Relaxed structures: Fm-3m Pt(110) on Cmcm Ca3VN3(001)

8 cells of Pt(110) on 2 of Ca3VN3(001), with [1-1-1] along [1-10]; the film is strained by +2.5% and −2.4% in the plane and +0.1% along its normal. The learned potential PET-MAD placed the film on the substrate, for up to three pairs of terminations. DFT then relaxed up to 6 Å on each side of the interface, with the rest of the substrate held and the rest of the film rigid, and the same atoms of each slab alone.

The interface (Ca54N54Pt72V18), relaxed in r2SCAN+rVV10:
198
Lattice="6.6825 0 0 -2.5646 13.1166 0 0 0 48" pbc="T T F"
Ca -0.473 5.895 7.333
Ca -1.755 12.453 7.333
N 2.615 1.21 7.412
V 4.241 2.006 7.365
Ca 0.593 2.573 7.428
N 4.715 3.75 7.419
Ca 2.987 5.477 7.43
N 1.333 7.768 7.412
V 2.958 8.565 7.365
Ca -0.689 9.132 7.428
N 3.433 10.308 7.419
Ca 1.704 12.035 7.43
N 5.641 0.854 7.472
N 4.358 7.412 7.472
Ca 2.461 1.125 9.844
Ca 4.768 3.931 9.844
V 1.119 4.583 9.807
N 2.737 5.366 9.85
N -0.28 5.736 9.81
Ca 1.178 7.684 9.844
Ca 3.486 10.489 9.844
V -0.163 11.142 9.807
N 1.455 11.924 9.85
N -1.562 12.294 9.81
Ca 5.797 0.731 9.872
N 0.662 2.843 9.85
Ca 4.515 7.289 9.872
N -0.62 9.401 9.85
N 5.67 0.833 12.33
N 2.647 1.195 12.33
V 4.271 1.986 12.33
Ca 0.625 2.636 12.33
N 4.736 3.732 12.33
Ca 2.934 5.439 12.33
Ca -0.419 5.847 12.33
N 4.388 7.391 12.33
N 1.364 7.753 12.33
V 2.989 8.544 12.33
Ca -0.657 9.194 12.33
N 3.453 10.29 12.33
Ca 1.651 11.997 12.33
Ca -1.701 12.406 12.33
Ca 5.819 0.711 14.853
Ca 2.467 1.12 14.853
N 0.665 2.827 14.853
Ca 4.775 3.923 14.853
V 1.129 4.573 14.853
N 2.754 5.364 14.853
N -0.27 5.725 14.853
Ca 4.537 7.269 14.853
Ca 1.184 7.678 14.853
N -0.618 9.385 14.853
Ca 3.492 10.481 14.853
V -0.153 11.131 14.853
N 1.471 11.922 14.853
N -1.553 12.283 14.853
N 5.67 0.833 17.376
N 2.647 1.195 17.376
V 4.271 1.986 17.376
Ca 0.625 2.636 17.376
N 4.736 3.732 17.376
Ca 2.934 5.439 17.376
Ca -0.419 5.847 17.376
N 4.388 7.391 17.376
N 1.364 7.753 17.376
V 2.989 8.544 17.376
Ca -0.657 9.194 17.376
N 3.453 10.29 17.376
Ca 1.651 11.997 17.376
Ca -1.701 12.406 17.376
Ca 5.819 0.711 19.899
Ca 2.467 1.12 19.899
N 0.665 2.827 19.899
Ca 4.775 3.923 19.899
V 1.129 4.573 19.899
N 2.754 5.364 19.899
N -0.27 5.725 19.899
Ca 4.537 7.269 19.899
Ca 1.184 7.678 19.899
N -0.618 9.385 19.899
Ca 3.492 10.481 19.899
V -0.153 11.131 19.899
N 1.471 11.922 19.899
N -1.553 12.283 19.899
N 5.67 0.833 22.423
N 2.647 1.195 22.423
V 4.271 1.986 22.423
Ca 0.625 2.636 22.423
N 4.736 3.732 22.423
Ca 2.934 5.439 22.423
Ca -0.419 5.847 22.423
N 4.388 7.391 22.423
N 1.364 7.753 22.423
V 2.989 8.544 22.423
Ca -0.657 9.194 22.423
N 3.453 10.29 22.423
Ca 1.651 11.997 22.423
Ca -1.701 12.406 22.423
Ca 2.386 1.061 24.788
Ca 3.405 10.558 24.835
N -0.216 5.728 24.9
Ca 4.668 7.314 24.861
N -0.46 9.35 24.916
N 1.373 11.989 24.874
N -1.625 12.247 24.917
N 0.653 2.819 24.98
V 1.151 4.564 24.963
N 2.772 5.357 25.003
Ca 1.314 7.63 24.973
V -0.202 11.127 24.968
Ca 4.716 3.848 25.102
Ca 5.77 0.776 25.153
N 3.813 1.813 26.369
N 4.533 7.589 27.094
N 3.055 10.272 27.05
Ca 1.48 12.122 27.318
Ca -0.418 5.964 27.383
Ca 0.806 2.774 27.459
N 1.664 7.62 27.546
N 5.157 3.862 27.605
Ca 3.045 5.621 27.639
Ca -0.235 9.057 27.585
N 5.973 0.959 27.72
V 3.225 8.652 27.672
V 4.529 2.158 27.874
Ca -2.119 11.881 27.921
Pt 4.718 4.233 29.628
Pt 0.112 1.043 29.676
Pt 2.534 2.587 29.68
Pt 2.122 7.61 29.698
Pt 4.359 9.232 29.846
Pt -0.089 10.898 29.757
Pt 2.097 12.509 29.938
Pt 0.126 5.898 29.978
Pt 2.418 5.039 30.937
Pt 2.379 0.226 30.999
Pt 0.24 3.434 31.038
Pt 4.49 6.75 30.981
Pt 4.645 1.829 31.12
Pt -0.069 8.44 31.056
Pt 2.135 10.058 31.084
Pt 4.355 11.659 31.081
Pt 0.203 1.015 32.44
Pt 4.606 4.302 32.39
Pt 2.245 7.547 32.373
Pt 2.408 2.651 32.493
Pt -0.081 10.864 32.518
Pt 0.081 5.927 32.608
Pt 4.414 9.201 32.552
Pt 2.115 12.488 32.606
Pt 2.35 5.101 33.835
Pt 4.478 6.749 33.848
Pt 2.423 0.213 33.859
Pt 4.633 1.859 33.88
Pt 0.146 3.46 33.859
Pt 0.013 8.381 33.87
Pt 2.185 10.007 33.879
Pt 4.38 11.674 33.892
Pt 0.197 1.014 35.271
Pt 2.382 2.653 35.271
Pt 4.568 4.293 35.271
Pt 0.071 5.933 35.271
Pt 2.256 7.572 35.271
Pt 4.441 9.212 35.271
Pt -0.056 10.851 35.271
Pt 2.129 12.491 35.271
Pt 2.446 0.196 36.634
Pt 4.632 1.836 36.634
Pt 0.135 3.475 36.634
Pt 2.32 5.115 36.634
Pt 4.505 6.755 36.634
Pt 0.008 8.394 36.634
Pt 2.194 10.034 36.634
Pt 4.379 11.673 36.634
Pt 0.2 1.017 38.011
Pt 2.385 2.657 38.011
Pt 4.57 4.296 38.011
Pt 0.073 5.936 38.011
Pt 2.258 7.575 38.011
Pt 4.444 9.215 38.011
Pt -0.053 10.855 38.011
Pt 2.132 12.494 38.011
Pt 2.45 0.194 39.518
Pt 4.635 1.833 39.518
Pt 0.138 3.473 39.518
Pt 2.323 5.112 39.518
Pt 4.509 6.752 39.518
Pt 0.012 8.391 39.518
Pt 2.197 10.031 39.518
Pt 4.382 11.671 39.518
Pt 0.202 1.013 40.682
Pt 2.388 2.653 40.682
Pt 4.573 4.293 40.682
Pt 0.076 5.932 40.682
Pt 2.261 7.572 40.682
Pt 4.447 9.211 40.682
Pt -0.05 10.851 40.682
Pt 2.135 12.49 40.682

The strained slab of Fm-3m Pt(110) alone (Pt72), relaxed in r2SCAN+rVV10:
72
Lattice="6.6825 0 0 -2.5646 13.1166 0 0 0 24" pbc="T T F"
Pt 0.235 1.091 6.618
Pt 2.421 2.731 6.619
Pt 4.605 4.371 6.619
Pt 0.108 6.01 6.618
Pt 2.294 7.65 6.618
Pt 4.48 9.289 6.618
Pt -0.017 10.929 6.618
Pt 2.168 12.568 6.619
Pt 2.479 0.26 7.766
Pt 4.664 1.899 7.765
Pt 0.167 3.539 7.765
Pt 2.352 5.179 7.766
Pt 4.537 6.818 7.766
Pt 0.041 8.458 7.765
Pt 2.226 10.097 7.766
Pt -2.271 11.737 7.765
Pt 0.213 1.045 9.279
Pt 2.399 2.685 9.279
Pt 4.584 4.324 9.279
Pt 0.087 5.964 9.279
Pt 2.272 7.604 9.279
Pt 4.458 9.244 9.279
Pt -0.039 10.883 9.279
Pt 2.146 12.523 9.279
Pt 2.456 0.212 10.612
Pt 4.641 1.852 10.612
Pt 0.144 3.491 10.611
Pt 2.329 5.131 10.612
Pt 4.515 6.771 10.612
Pt 0.017 8.41 10.612
Pt 2.203 10.049 10.612
Pt 4.388 11.689 10.612
Pt 0.207 1.029 12.008
Pt 2.392 2.668 12.008
Pt 4.578 4.308 12.008
Pt 0.081 5.947 12.008
Pt 2.266 7.587 12.008
Pt 4.451 9.226 12.008
Pt -0.046 10.866 12.008
Pt 2.14 12.506 12.008
Pt 2.457 0.211 13.371
Pt 4.642 1.851 13.371
Pt 0.145 3.49 13.371
Pt 2.33 5.13 13.371
Pt 4.516 6.769 13.371
Pt 0.019 8.409 13.371
Pt 2.204 10.048 13.371
Pt 4.389 11.688 13.371
Pt 0.21 1.032 14.748
Pt 2.395 2.671 14.748
Pt 4.58 4.311 14.748
Pt 0.083 5.951 14.748
Pt 2.269 7.59 14.748
Pt 4.454 9.23 14.748
Pt -0.043 10.869 14.748
Pt 2.142 12.509 14.748
Pt 2.46 0.208 16.255
Pt 4.645 1.848 16.255
Pt 0.148 3.487 16.255
Pt 2.333 5.127 16.255
Pt 4.519 6.767 16.255
Pt 0.022 8.406 16.255
Pt 2.207 10.046 16.255
Pt 4.392 11.685 16.255
Pt 0.213 1.028 17.419
Pt 2.398 2.668 17.419
Pt 4.583 4.307 17.419
Pt 0.086 5.947 17.419
Pt 2.271 7.586 17.419
Pt 4.457 9.226 17.419
Pt -0.04 10.865 17.419
Pt 2.145 12.505 17.419
